Relaxed point defects in BaCsTa2FO6 (P4/mmm)

Each is one defect in a periodic cell, named by the atoms that it adds and removes. Nearby atoms may have rearranged, and its site needn't be the most stable one. Unless it was free, the lattice is the bulk crystal's, which may come from another functional.

One Cs vacancy (Ba8Cs7F8O48Ta16, charge -1), loosely relaxed in r2SCAN:
87
Lattice="7.7564 7.7564 0 -7.7564 7.7564 0 0 0 11.9029" pbc="T T T"
F -1.928 1.929 0.002
F -1.928 13.579 0
O -3.873 5.814 2.047
O 3.877 5.814 2.049
O -3.873 9.694 2.048
O 3.877 9.693 2.05
O 0.003 1.942 2.086
O -1.938 3.878 2.053
O 1.942 3.878 2.051
O 0.002 5.815 2.078
O -5.808 7.753 2.088
O -1.936 7.753 2.083
O 1.94 7.753 2.083
O 5.815 7.754 2.087
O 0.002 9.693 2.079
O -1.937 11.629 2.052
O 1.943 11.629 2.051
O 0.003 13.566 2.085
Ta -5.81 9.697 2.549
Ta 5.814 9.697 2.549
Ta -1.943 13.565 2.55
Ta 1.945 13.565 2.549
Ta -1.941 5.812 2.555
Ta 1.941 5.812 2.555
Ta -1.94 9.694 2.555
Ta 1.942 9.694 2.555
O -1.955 5.797 4.324
O 1.952 5.797 4.324
O -5.759 9.747 4.314
O -1.952 9.705 4.324
O 1.953 9.705 4.324
O 5.763 9.744 4.313
O -1.993 13.515 4.315
O 1.997 13.513 4.313
Cs 0.001 3.639 5.946
Cs -4.113 7.755 5.948
Cs -0.001 7.754 5.95
Cs 4.113 7.755 5.948
Cs -3.878 11.633 5.95
Cs 3.879 11.632 5.95
Cs 0.002 11.868 5.951
O -1.99 1.991 7.584
O 1.994 1.994 7.584
O -5.76 5.764 7.584
O -1.953 5.804 7.573
O 1.954 5.806 7.574
O 5.763 5.765 7.583
O -1.951 9.711 7.574
O 1.955 9.712 7.575
Ta -1.942 1.941 9.349
Ta 1.945 1.944 9.349
Ta -5.811 5.812 9.349
Ta -1.94 5.815 9.342
Ta 1.942 5.815 9.343
Ta -1.939 9.697 9.344
Ta 1.943 9.698 9.345
Ta -1.943 13.568 9.347
O 0.002 1.942 9.814
O -1.938 3.879 9.844
O 1.941 3.88 9.845
O -3.874 5.815 9.849
O 0.001 5.817 9.819
O 3.878 5.815 9.849
O -5.809 7.755 9.809
O -1.937 7.755 9.815
O 1.94 7.755 9.816
O 5.814 7.755 9.812
O -3.875 9.695 9.847
O 0.001 9.694 9.819
O 3.878 9.695 9.847
O -1.938 11.632 9.844
O 1.942 11.631 9.846
O 0.002 13.567 9.814
Ba 0.002 3.877 11.9
F -5.825 5.825 11.9
F -1.927 5.824 11.899
F 1.931 5.825 11.9
Ba -7.755 7.755 11.9
Ba -3.873 7.755 11.9
Ba 0.002 7.756 11.901
Ba 3.878 7.756 11.9
F -5.825 9.683 11.901
F -1.928 9.684 11.899
F 1.932 9.683 11.9
Ba -3.877 11.63 11.9
Ba 0.003 11.628 11.9
Ba 3.879 11.63 11.9

One Ta vacancy (Ba8Cs8F8O48Ta15, charge -5), loosely relaxed in r2SCAN:
87
Lattice="7.7564 7.7564 0 -7.7564 7.7564 0 0 0 11.9029" pbc="T T T"
Ba 0.057 0.058 0.2
Ba 0.057 3.822 0.2
Ba 3.822 3.822 0.199
Ba -3.935 7.815 0.199
O -0.227 1.94 1.968
O 1.939 4.106 1.968
O -5.817 7.529 1.969
O 1.939 7.786 1.965
O -3.65 9.696 1.967
O 0.03 9.695 1.966
O 3.849 9.695 1.966
O 1.939 11.604 1.965
O -1.995 3.902 2.096
O -3.854 5.76 2.092
O -0.024 5.874 2.092
O 3.902 5.874 2.093
O -1.883 7.732 2.096
O 5.761 7.732 2.096
O -1.882 11.658 2.096
O -0.024 13.517 2.092
Ta 1.939 9.695 2.49
Ta -1.939 5.817 2.582
Ta 1.939 5.827 2.574
Ta 5.817 5.817 2.582
Ta -1.929 9.695 2.574
Ta 5.808 9.695 2.575
Ta 1.939 13.564 2.573
O 1.939 9.691 4.28
O -1.939 5.815 4.362
O 1.939 5.867 4.377
O -1.888 9.693 4.377
O 5.766 9.693 4.378
O 1.939 13.518 4.376
O -1.941 13.57 4.362
O 1.937 1.937 4.948
Cs 0.133 3.746 5.732
Cs 3.744 3.744 5.731
Cs -7.624 7.885 5.733
Cs -4.012 7.888 5.733
Cs -3.822 3.935 5.979
Cs -0.058 7.7 5.978
Cs 3.935 7.701 5.978
Cs -0.058 11.692 5.979
O 1.94 9.699 7.543
O -1.934 1.943 7.592
O -5.817 5.827 7.593
O -1.935 5.819 7.59
O 1.939 5.816 7.593
O 5.816 5.82 7.59
O -1.944 9.7 7.592
O 1.94 1.946 7.701
Ta 1.939 9.698 9.326
Ta -1.921 1.941 9.371
Ta -5.817 5.837 9.371
Ta -1.939 5.819 9.364
Ta 1.939 5.801 9.372
Ta 5.817 5.819 9.364
Ta -1.957 9.697 9.371
Ta 1.939 1.941 9.455
O -1.946 3.883 9.821
O -3.874 5.811 9.826
O -0.003 5.826 9.828
O 3.882 5.826 9.827
O -1.931 7.755 9.82
O 1.939 7.765 9.789
O 5.81 7.755 9.821
O 0.007 9.697 9.793
O 3.872 9.697 9.794
O -1.931 11.64 9.821
O 1.939 11.63 9.788
O -0.003 13.568 9.827
O -0.018 1.941 9.872
O 1.939 3.898 9.867
O -5.817 7.741 9.866
O -3.86 9.698 9.873
F 1.939 1.94 11.743
F 1.939 5.89 11.793
F -1.867 9.696 11.793
F 1.939 9.696 11.785
F 5.745 9.696 11.794
F 1.939 13.503 11.793
Ba -3.868 3.889 11.899
F -1.939 5.818 11.9
F 5.818 5.818 11.9
Ba -0.01 7.748 11.899
Ba 3.888 7.748 11.899
Ba -0.01 11.645 11.899

One Ta vacancy (Ba8Cs8F8O48Ta15, charge -3), loosely relaxed in r2SCAN:
87
Lattice="7.7564 7.7564 0 -7.7564 7.7564 0 0 0 11.9029" pbc="T T T"
Ba -3.868 3.89 0.002
Ba -0.011 7.747 0.002
Ba 3.889 7.747 0.002
Ba -0.01 11.646 0.002
Ba 0.046 0.047 0.173
Ba 0.044 3.835 0.171
Ba 3.834 3.835 0.17
Ba -3.924 7.803 0.173
O -0.207 1.94 1.962
O 1.939 4.084 1.961
O -5.817 7.549 1.968
O 1.939 7.774 1.983
O -3.67 9.697 1.963
O 0.019 9.695 1.984
O 3.858 9.695 1.984
O 1.939 11.614 1.986
O -1.988 3.9 2.095
O -3.856 5.769 2.093
O -0.023 5.865 2.091
O 3.901 5.865 2.091
O -1.891 7.733 2.095
O 5.771 7.734 2.095
O -1.891 11.657 2.094
O -0.023 13.525 2.092
Ta 1.939 9.693 2.488
Ta -1.93 1.939 2.587
Ta -5.817 5.826 2.588
Ta -1.939 5.816 2.577
Ta 1.939 5.806 2.585
Ta 5.817 5.816 2.577
Ta -1.949 9.694 2.586
O 1.939 9.688 4.279
O -1.909 1.936 4.395
O -5.818 5.843 4.395
O -1.937 5.812 4.363
O 1.939 5.781 4.392
O -1.97 9.691 4.393
O -1.941 13.57 4.363
Cs -0.078 3.954 5.887
Cs 3.958 3.958 5.885
Cs -3.796 7.673 5.881
Cs 7.676 7.675 5.881
Cs 0.012 7.767 5.922
Cs 3.865 7.767 5.922
Cs 0.011 11.62 5.921
Cs 3.865 11.622 5.921
O 1.939 1.941 6.183
O 1.939 9.699 7.523
O 1.941 1.946 7.562
O -1.939 5.824 7.567
O 1.939 5.832 7.565
O 5.819 5.824 7.566
O -1.928 9.699 7.564
O 5.806 9.699 7.564
O 1.939 13.566 7.565
Ta -1.939 1.942 9.346
Ta -5.817 5.82 9.347
Ta -1.939 5.82 9.348
Ta 1.939 5.82 9.347
Ta 5.818 5.821 9.347
Ta -1.939 9.698 9.345
Ta 1.939 9.698 9.308
Ta 1.939 1.943 9.403
O -0.003 1.941 9.767
O -1.942 3.883 9.792
O 1.94 3.884 9.765
O -3.876 5.817 9.798
O -0.003 5.822 9.798
O 3.881 5.822 9.797
O -5.817 7.757 9.763
O -1.936 7.756 9.793
O 1.939 7.769 9.769
O 5.815 7.756 9.793
O -3.875 9.698 9.767
O 0.01 9.697 9.773
O 3.868 9.697 9.774
O -1.936 11.64 9.792
O 1.939 11.627 9.77
O -0.002 13.574 9.798
F 1.94 1.941 11.551
F 1.939 5.863 11.741
F -1.895 9.698 11.741
F 5.774 9.697 11.741
F 1.939 13.533 11.743
F 1.939 9.696 11.801
F -1.94 5.819 11.875
F 5.819 5.819 11.874

One Ta vacancy (Ba8Cs8F8O48Ta15, charge -4, atomic moments summing to 0.8 μB), loosely relaxed in r2SCAN:
87
Lattice="7.7564 7.7564 0 -7.7564 7.7564 0 0 0 11.9029" pbc="T T T"
Ba -3.866 3.891 0.007
Ba -0.012 7.745 0.007
Ba 3.891 7.746 0.007
Ba -0.012 11.648 0.007
Ba 0.059 0.059 0.189
Ba 0.058 3.822 0.188
Ba 3.82 3.821 0.188
Ba -3.937 7.816 0.188
O -0.214 1.94 1.974
O 1.94 4.092 1.974
O -5.817 7.543 1.976
O 1.939 7.78 1.985
O -3.664 9.696 1.974
O 0.023 9.695 1.986
O 3.855 9.695 1.987
O 1.939 11.611 1.986
O -1.99 3.901 2.107
O -3.855 5.765 2.103
O -0.023 5.869 2.103
O 3.901 5.869 2.103
O -1.888 7.733 2.107
O 5.766 7.733 2.107
O -1.888 11.657 2.106
O -0.023 13.522 2.103
Ta 1.939 9.695 2.499
Ta -1.935 1.938 2.588
Ta -5.817 5.821 2.587
Ta -1.939 5.816 2.591
Ta 1.939 5.812 2.587
Ta 5.817 5.817 2.591
Ta -1.943 9.695 2.588
O 1.939 9.691 4.29
O -1.938 5.814 4.376
O 1.939 5.82 4.393
O -1.934 9.692 4.394
O 5.812 9.692 4.394
O -1.941 13.57 4.376
O 1.939 13.564 4.393
O 1.938 1.94 4.984
Cs 0.014 0.015 5.87
Cs 0.014 3.862 5.869
Cs 3.863 3.863 5.867
Cs -3.894 7.771 5.867
Cs -3.862 3.895 5.955
Cs -0.016 7.741 5.954
Cs 3.894 7.74 5.954
Cs -0.017 11.65 5.955
O 1.94 9.699 7.544
O 1.94 1.943 7.588
O -1.938 5.821 7.581
O 1.939 5.833 7.579
O 5.817 5.821 7.581
O -1.926 9.699 7.578
O 5.805 9.699 7.578
O 1.94 13.565 7.578
Ta 1.939 9.698 9.33
Ta -1.928 1.941 9.359
Ta 1.939 1.941 9.366
Ta -5.817 5.831 9.36
Ta -1.939 5.819 9.36
Ta 1.939 5.808 9.36
Ta 5.818 5.819 9.359
Ta -1.95 9.698 9.359
O -0.009 1.941 9.802
O -1.946 3.883 9.808
O 1.939 3.889 9.798
O -3.875 5.813 9.812
O -0.003 5.825 9.813
O 3.881 5.825 9.813
O -5.817 7.749 9.798
O -1.932 7.755 9.808
O 1.939 7.766 9.788
O 5.811 7.755 9.808
O -3.869 9.697 9.803
O 0.008 9.697 9.792
O 3.871 9.697 9.792
O -1.932 11.639 9.808
O 1.939 11.629 9.788
O -0.003 13.569 9.812
F 1.939 1.94 11.66
F 1.939 5.876 11.777
F -1.881 9.697 11.777
F 1.939 9.696 11.797
F 5.76 9.697 11.777
F 1.939 13.517 11.777
F -1.939 5.819 11.895
F 5.818 5.819 11.896

One Ta vacancy (Ba8Cs8F8O48Ta15, charge -2, atomic moments summing to 0.9 μB), loosely relaxed in r2SCAN:
87
Lattice="7.7564 7.7564 0 -7.7564 7.7564 0 0 0 11.9029" pbc="T T T"
Ba 0.038 0.041 0.141
Ba 0.038 3.84 0.14
Ba 3.841 3.84 0.14
Ba -3.916 7.797 0.141
O -0.208 1.94 1.962
O 1.939 4.085 1.958
O -5.817 7.549 1.961
O 1.939 7.772 1.992
O -3.67 9.696 1.961
O 0.018 9.695 1.991
O 3.86 9.695 1.991
O 1.939 11.617 1.992
O -1.985 3.897 2.104
O -3.857 5.773 2.102
O -0.021 5.861 2.102
O 3.899 5.861 2.102
O -1.893 7.736 2.104
O 5.771 7.736 2.104
O -1.893 11.654 2.104
O -0.021 13.529 2.102
Ta 1.939 9.694 2.492
Ta -1.939 5.816 2.582
Ta 1.939 5.819 2.586
Ta 5.817 5.817 2.582
Ta -1.934 9.695 2.588
Ta 5.812 9.695 2.588
Ta 1.939 13.569 2.587
O 1.939 9.691 4.281
O -1.914 1.935 4.388
O -5.818 5.843 4.388
O -1.938 5.814 4.364
O 1.939 5.784 4.387
O -1.964 9.692 4.388
O -1.94 13.571 4.364
Cs -0.105 3.98 5.889
Cs -3.772 7.653 5.888
Cs 7.65 7.653 5.888
Cs 0.02 7.776 5.944
Cs 3.858 7.776 5.944
Cs 0.02 11.615 5.944
Cs 3.859 11.615 5.944
Cs -3.773 11.736 5.889
O 1.938 1.939 6.203
O 1.939 9.7 7.517
O 1.94 1.944 7.556
O -1.939 5.822 7.56
O 1.939 5.833 7.558
O 5.818 5.822 7.56
O -1.931 9.699 7.56
O 5.809 9.699 7.56
O 1.939 13.565 7.558
Ta -1.94 1.941 9.341
Ta -5.817 5.816 9.339
Ta -1.939 5.819 9.34
Ta 1.939 5.823 9.339
Ta 5.818 5.82 9.34
Ta -1.938 9.698 9.341
Ta 1.939 9.698 9.301
Ta 1.939 1.941 9.416
O -0.002 1.941 9.776
O -1.942 3.883 9.793
O 1.94 3.88 9.76
O -3.876 5.819 9.797
O -0.002 5.819 9.796
O 3.881 5.82 9.796
O -5.817 7.759 9.759
O -1.936 7.755 9.793
O 1.939 7.769 9.769
O 5.815 7.755 9.793
O -3.875 9.697 9.776
O 0.011 9.697 9.774
O 3.867 9.697 9.774
O -1.936 11.64 9.793
O 1.939 11.626 9.769
O -0.002 13.575 9.797
F 1.939 1.94 11.557
F 1.939 5.865 11.746
F -1.889 9.697 11.749
F 5.768 9.697 11.749
F 1.939 13.528 11.747
F 1.939 9.696 11.809
Ba -3.872 3.887 11.881
F -1.939 5.818 11.893
F 5.818 5.818 11.892
Ba -0.007 7.75 11.881
Ba 3.885 7.75 11.881
Ba -0.006 11.643 11.881

One interstitial F atom (Ba8Cs8F9O48Ta16, charge -1), loosely relaxed in r2SCAN:
89
Lattice="7.7564 7.7564 0 -7.7564 7.7564 0 0 0 11.9029" pbc="T T T"
Ba 3.849 3.849 0.024
Ba -0.008 7.746 0.01
Ba 3.871 7.745 0.014
Ba -7.736 7.774 0.024
F 1.928 9.683 0.007
Ba -0.008 11.627 0.014
Ba 3.873 11.629 0.002
O -0.023 2.027 1.976
O 1.905 3.849 2.039
O -1.965 3.881 2.049
O -3.873 5.788 2.046
O -5.726 7.73 1.978
O -3.905 9.66 2.039
O -0.011 5.809 2.062
O 3.879 5.807 2.075
O -1.946 7.744 2.065
O 1.933 7.737 2.072
O 5.814 7.753 2.075
O -0.017 9.688 2.07
O 3.878 9.686 2.051
O -1.947 11.633 2.078
O 1.932 11.632 2.052
O -0.001 13.567 2.072
Ta -1.917 1.943 2.545
Ta -5.81 5.837 2.545
Ta -1.947 5.806 2.543
Ta 1.932 5.767 2.542
Ta -1.987 9.686 2.543
Ta 1.932 9.686 2.528
Ta -1.935 13.575 2.565
Ta -5.846 9.664 2.726
F -7.004 8.506 3.937
O -1.967 1.987 4.317
O 2.443 2.441 4.339
O -5.765 5.786 4.317
O -1.95 5.802 4.319
O 1.919 5.793 4.316
O -1.959 9.671 4.317
O 1.937 9.689 4.306
O -1.942 13.567 4.338
Cs 0.075 3.776 5.888
Cs -3.837 3.92 5.941
Cs -0.051 7.702 5.923
Cs -3.981 7.829 5.888
Cs 3.841 7.789 5.872
Cs 0.036 11.597 5.873
Cs 3.981 3.982 6.113
Cs 7.652 7.652 6.315
O 1.932 1.933 7.558
O -1.942 5.817 7.557
O 5.793 5.796 7.613
O 1.937 5.854 7.564
O -1.904 9.694 7.562
O 1.926 9.683 7.564
O 5.762 9.698 7.569
O 1.942 13.52 7.57
Ta 1.934 1.934 9.335
Ta -1.943 5.813 9.331
Ta 1.931 5.82 9.338
Ta -1.936 9.688 9.336
Ta 1.929 9.685 9.339
Ta 5.797 9.694 9.344
Ta 1.938 13.553 9.345
Ta 5.805 5.805 9.385
O -0.016 1.93 9.777
O -1.949 3.876 9.805
O 1.933 3.882 9.778
O -3.88 5.807 9.809
O -0.005 5.819 9.807
O 3.864 5.81 9.843
O -5.826 7.741 9.772
O -1.937 7.752 9.804
O 1.932 7.754 9.831
O 5.81 7.752 9.817
O -3.874 9.689 9.782
O -0.002 9.688 9.835
O 3.861 9.687 9.829
O -1.946 11.62 9.839
O 1.931 11.616 9.825
O -0.005 13.566 9.82
F -5.822 9.69 11.729
F 5.801 9.685 11.849
F 1.929 13.557 11.847
Ba 0.002 3.865 11.896
F -1.941 5.815 11.871
F 1.931 5.806 11.897
Ba -3.892 7.756 11.896
F -1.949 9.685 11.897
F -1.941 13.57 11.888

One interstitial O atom (Ba8Cs8F8O49Ta16, charge -2), loosely relaxed in r2SCAN:
89
Lattice="7.7564 7.7564 0 -7.7564 7.7564 0 0 0 11.9029" pbc="T T T"
Ba -3.9 3.9 0.013
Ba 0.024 3.859 0.015
Ba 3.854 3.858 0.016
Ba 0.023 11.656 0.013
O -5.815 7.749 1.49
O 1.939 3.907 1.961
O -0.024 5.838 2.026
O 3.903 5.837 2.026
O -1.95 7.757 2.047
O 1.94 7.761 1.993
O 5.829 7.757 2.046
O -0.025 9.683 2.029
O 3.904 9.683 2.028
O 1.939 11.617 1.963
O 0.031 1.909 2.124
O -1.934 3.878 2.065
O -3.903 5.843 2.126
O -3.908 9.666 2.123
O -1.943 11.635 2.065
O 0.026 13.599 2.126
Ta -1.921 1.932 2.537
Ta -1.954 5.825 2.539
Ta 1.939 5.765 2.491
Ta -1.957 9.688 2.537
Ta 1.939 9.751 2.49
Ta -1.924 13.581 2.539
Ta -5.817 6.047 2.718
Ta -5.817 9.448 2.722
O -5.826 7.753 3.802
O -1.906 5.834 4.313
O 1.939 5.784 4.273
O 5.784 5.834 4.314
O -1.912 9.674 4.312
O 1.939 9.726 4.272
O 5.79 9.674 4.312
O 1.944 2.418 4.374
O 1.943 13.091 4.375
Cs -0.004 3.895 5.923
Cs 3.886 3.897 5.926
Cs 0.014 7.756 5.861
Cs 3.862 7.757 5.861
Cs -0.006 11.619 5.928
Cs 3.888 11.62 5.929
Cs -7.748 7.756 5.991
Cs -3.891 7.757 5.987
O 1.939 1.954 7.521
O -1.892 5.822 7.523
O 5.772 5.822 7.523
O 1.94 5.873 7.536
O 1.94 9.649 7.534
O -1.896 9.699 7.524
O 5.775 9.699 7.525
O 1.939 13.567 7.52
Ta 1.94 1.95 9.299
Ta -1.924 5.816 9.297
Ta 1.94 5.83 9.313
Ta 5.803 5.816 9.297
Ta -1.925 9.702 9.298
Ta 1.94 9.689 9.312
Ta 5.804 9.702 9.299
Ta 1.939 13.567 9.298
O -0.017 1.939 9.734
O 1.94 3.896 9.729
O -3.86 5.822 9.73
O -5.817 7.758 9.72
O -3.86 9.695 9.734
O 1.94 11.621 9.728
O -0.018 13.578 9.732
O -1.938 3.881 9.771
O 0.006 5.814 9.807
O 3.873 5.814 9.807
O -1.909 7.759 9.753
O 1.939 7.76 9.806
O 5.789 7.759 9.755
O 0.006 9.704 9.805
O 3.873 9.704 9.805
O -1.939 11.637 9.772
F 1.939 2.003 11.624
F 1.94 13.509 11.617
F 1.94 5.827 11.817
Ba -7.75 7.758 11.822
Ba -3.883 7.758 11.821
F 1.94 9.693 11.822
F -1.918 1.95 11.874
F -1.959 5.81 11.872
Ba -0.003 7.76 11.896
Ba 3.883 7.76 11.895
F -1.959 9.707 11.874
F -1.918 13.566 11.873

One interstitial O atom (Ba8Cs8F8O49Ta16, charge -1, atomic moments summing to 0.9 μB), loosely relaxed in r2SCAN:
89
Lattice="7.7564 7.7564 0 -7.7564 7.7564 0 0 0 11.9029" pbc="T T T"
O -5.809 7.785 1.582
O 1.938 3.863 1.983
O -0.011 5.813 2.03
O 3.89 5.813 2.031
O -1.941 7.755 2.047
O 1.939 7.751 2.025
O 5.821 7.755 2.048
O -0.009 9.688 2.026
O 3.888 9.688 2.026
O 1.938 11.638 1.982
O 0.012 1.937 2.106
O -1.949 3.88 2.056
O -3.9 5.838 2.107
O -3.891 9.687 2.109
O -1.933 11.634 2.057
O 0.022 13.587 2.102
Ta -1.933 1.936 2.536
Ta -1.948 5.82 2.536
Ta 1.94 5.788 2.499
Ta -1.944 9.692 2.536
Ta 1.94 9.73 2.497
Ta -1.927 13.576 2.535
Ta -5.817 5.873 2.676
Ta -5.817 9.654 2.66
O -5.871 7.736 3.563
O -1.915 5.828 4.309
O 1.939 5.795 4.272
O 5.798 5.826 4.308
O -1.912 9.682 4.309
O 1.939 9.717 4.272
O 5.793 9.683 4.309
O 1.957 2.395 4.374
O 1.957 13.088 4.375
Cs 0.004 0.006 5.94
Cs -3.9 7.76 5.92
Cs 0.011 7.758 5.875
Cs 3.862 7.758 5.872
Cs -0.01 3.907 5.956
Cs 3.9 3.909 5.963
Cs -0.012 11.608 5.964
Cs 3.902 11.607 5.974
O -5.818 5.834 7.528
O -1.915 5.837 7.523
O 5.796 5.838 7.525
O 1.94 5.865 7.534
O -5.818 9.691 7.527
O -1.915 9.684 7.524
O 1.94 9.654 7.536
O 5.796 9.684 7.526
Ta 1.94 1.945 9.304
Ta -5.817 5.818 9.305
Ta -1.93 5.82 9.296
Ta 1.94 5.828 9.309
Ta 5.81 5.82 9.298
Ta -1.93 9.698 9.297
Ta 1.94 9.689 9.311
Ta 5.81 9.698 9.299
O 1.94 3.892 9.741
O 1.94 11.627 9.741
O -0.012 1.939 9.754
O -1.939 3.881 9.767
O -3.864 5.822 9.753
O 0.004 5.816 9.8
O 3.876 5.815 9.8
O -5.817 7.76 9.751
O -1.918 7.759 9.771
O 1.94 7.758 9.81
O 5.797 7.759 9.773
O -3.864 9.696 9.752
O 0.004 9.701 9.799
O 3.876 9.701 9.8
O -1.938 11.637 9.766
O -0.012 13.579 9.755
F 1.94 1.987 11.687
F 1.941 13.537 11.695
Ba -3.87 7.759 11.826
Ba 7.752 7.758 11.83
F 1.94 9.695 11.845
F -1.927 1.947 11.868
Ba -3.895 3.895 11.888
Ba 0.01 3.863 11.884
F -1.952 5.812 11.872
F 1.94 5.814 11.853
Ba 0.001 7.758 11.882
Ba 3.879 7.758 11.882
F -1.95 9.704 11.869
Ba -3.887 11.619 11.884
Ba 0.017 11.651 11.887
F -1.925 13.568 11.872

One interstitial Cs atom (Ba8Cs9F8O48Ta16, charge +1), relaxed in r2SCAN:
89
Lattice="7.7564 7.7564 0 -7.7564 7.7564 0 0 0 11.9029" pbc="T T T"
O -1.926 3.898 1.992
O 1.963 3.898 1.992
O -3.838 5.813 1.989
O 3.875 5.813 1.988
O -3.838 9.695 1.989
O 3.874 9.696 1.988
O -1.925 11.611 1.993
O 1.961 11.611 1.992
O 0.017 1.942 2.071
O 0.019 5.815 2.063
O -5.796 7.754 2.074
O -1.918 7.754 2.066
O 1.955 7.755 2.068
O 5.831 7.755 2.074
O 0.018 9.693 2.062
O 0.017 13.567 2.071
Ta -1.971 1.986 2.463
Ta -5.75 5.767 2.462
Ta -1.911 5.824 2.526
Ta 1.949 5.826 2.527
Ta -5.75 9.743 2.461
Ta -1.912 9.684 2.527
Ta 1.948 9.686 2.527
Ta -1.969 13.523 2.463
O -2.021 2.033 4.237
O -5.706 5.722 4.237
O -5.704 9.788 4.236
O -2.016 13.475 4.237
O -1.931 5.801 4.299
O 1.971 5.802 4.298
O -1.929 9.703 4.299
O 1.968 9.705 4.299
Cs -7.74 7.755 4.368
Cs -3.864 3.879 5.931
Cs 0.015 3.878 5.93
Cs -3.86 7.754 5.928
Cs 0.018 7.756 5.927
Cs 3.895 7.755 5.927
Cs -3.864 11.633 5.93
Cs 0.016 11.634 5.93
Cs -7.745 7.757 7.489
O -2.015 2.037 7.615
O -5.704 5.728 7.614
O -1.928 5.81 7.552
O 1.967 5.809 7.552
O -1.93 9.708 7.552
O 1.968 9.708 7.552
O -5.709 9.787 7.613
O -2.02 13.479 7.615
Ta -1.911 5.828 9.324
Ta 1.947 5.827 9.323
Ta -1.911 9.686 9.323
Ta 1.948 9.686 9.323
Ta -1.97 1.988 9.389
Ta -5.751 5.77 9.388
Ta -5.752 9.743 9.387
Ta -1.971 13.525 9.389
O 0.018 1.944 9.782
O 0.019 5.819 9.79
O -5.794 7.756 9.779
O -1.919 7.757 9.786
O 1.956 7.757 9.785
O 5.829 7.756 9.778
O 0.019 9.693 9.79
O 0.018 13.569 9.781
O -1.924 3.901 9.854
O 1.96 3.9 9.853
O -3.838 5.814 9.857
O 3.873 5.813 9.859
O -3.839 9.699 9.856
O 3.874 9.7 9.858
O -1.925 11.612 9.854
O 1.961 11.613 9.854
F -1.914 1.933 11.872
Ba -3.859 3.878 11.877
Ba 0.019 3.901 11.878
F -5.804 5.822 11.88
F -1.895 5.84 11.877
F 1.934 5.842 11.878
Ba -7.737 7.756 11.876
Ba -3.836 7.755 11.876
Ba 0.018 7.755 11.878
Ba 3.874 7.756 11.877
F -5.804 9.689 11.879
F -1.896 9.671 11.875
F 1.934 9.669 11.877
Ba -3.859 11.633 11.877
Ba 0.02 11.61 11.877
F -1.913 13.578 11.872

One interstitial Ba atom (Ba9Cs8F8O48Ta16, charge +2), relaxed in r2SCAN:
89
Lattice="7.7564 7.7564 0 -7.7564 7.7564 0 0 0 11.9029" pbc="T T T"
F -1.935 1.934 0.009
F -5.821 5.82 0.012
F 5.821 5.82 0.009
F -5.821 9.69 0.009
O -1.941 3.898 2.032
O 1.94 3.898 2.031
O -3.856 5.816 2.027
O 3.856 5.815 2.026
O -3.855 9.692 2.027
O 3.856 9.693 2.026
O -1.941 11.61 2.03
O 1.94 11.61 2.029
O 0 1.906 2.069
O 0 5.815 2.071
O -5.85 7.754 2.073
O -1.937 7.754 2.074
O 1.937 7.754 2.074
O 5.849 7.754 2.072
O 0 9.693 2.07
O 0 13.602 2.068
Ta -5.761 9.749 2.441
Ta 5.762 9.749 2.442
Ta -1.994 13.516 2.442
Ta 1.995 13.516 2.442
Ta -1.919 5.836 2.547
Ta 1.92 5.835 2.547
Ta -1.918 9.674 2.547
Ta 1.92 9.674 2.546
Ba 0 15.509 4.144
O -5.845 9.664 4.23
O 5.845 9.663 4.23
O -1.909 13.598 4.23
O 1.908 13.598 4.23
O -1.94 5.815 4.317
O 1.942 5.813 4.317
O -1.938 9.693 4.317
O 1.939 9.693 4.316
Cs -3.879 3.878 5.904
Cs 3.879 3.878 5.905
Cs -0.001 3.921 5.957
Cs -3.835 7.757 5.957
Cs 0.002 7.756 5.953
Cs 3.837 7.757 5.958
Cs 0 11.592 5.957
Cs 7.753 7.757 7.345
O -2.027 2.031 7.586
O 2.027 2.03 7.586
O -5.726 5.73 7.586
O 5.726 5.729 7.586
O -1.953 5.806 7.553
O 1.953 5.806 7.553
O -1.953 9.713 7.553
O 1.954 9.713 7.553
Ta -1.931 5.826 9.324
Ta 1.931 5.826 9.323
Ta -1.931 9.688 9.323
Ta 1.931 9.688 9.323
Ta -1.985 1.985 9.36
Ta 1.985 1.986 9.36
Ta -5.771 5.772 9.36
Ta 5.772 5.772 9.36
O 0.001 1.935 9.758
O 0 5.817 9.794
O -5.821 7.756 9.753
O -1.939 7.757 9.79
O 1.94 7.757 9.79
O 5.821 7.756 9.753
O 0 9.696 9.793
O 0 13.577 9.757
O -1.941 3.894 9.851
O 1.941 3.895 9.85
O -3.862 5.815 9.854
O 3.862 5.815 9.854
O -3.862 9.698 9.854
O 3.863 9.698 9.854
O -1.942 11.619 9.85
O 1.942 11.619 9.85
Ba 0 15.511 11.825
Ba -3.878 3.877 11.863
Ba 0 3.906 11.865
Ba 3.878 3.877 11.863
F -1.921 5.833 11.892
F 1.922 5.833 11.892
Ba -3.849 7.755 11.864
Ba 0 7.755 11.872
Ba 3.85 7.755 11.864
F -1.922 9.677 11.891
F 1.922 9.677 11.891
Ba 0.001 11.605 11.864
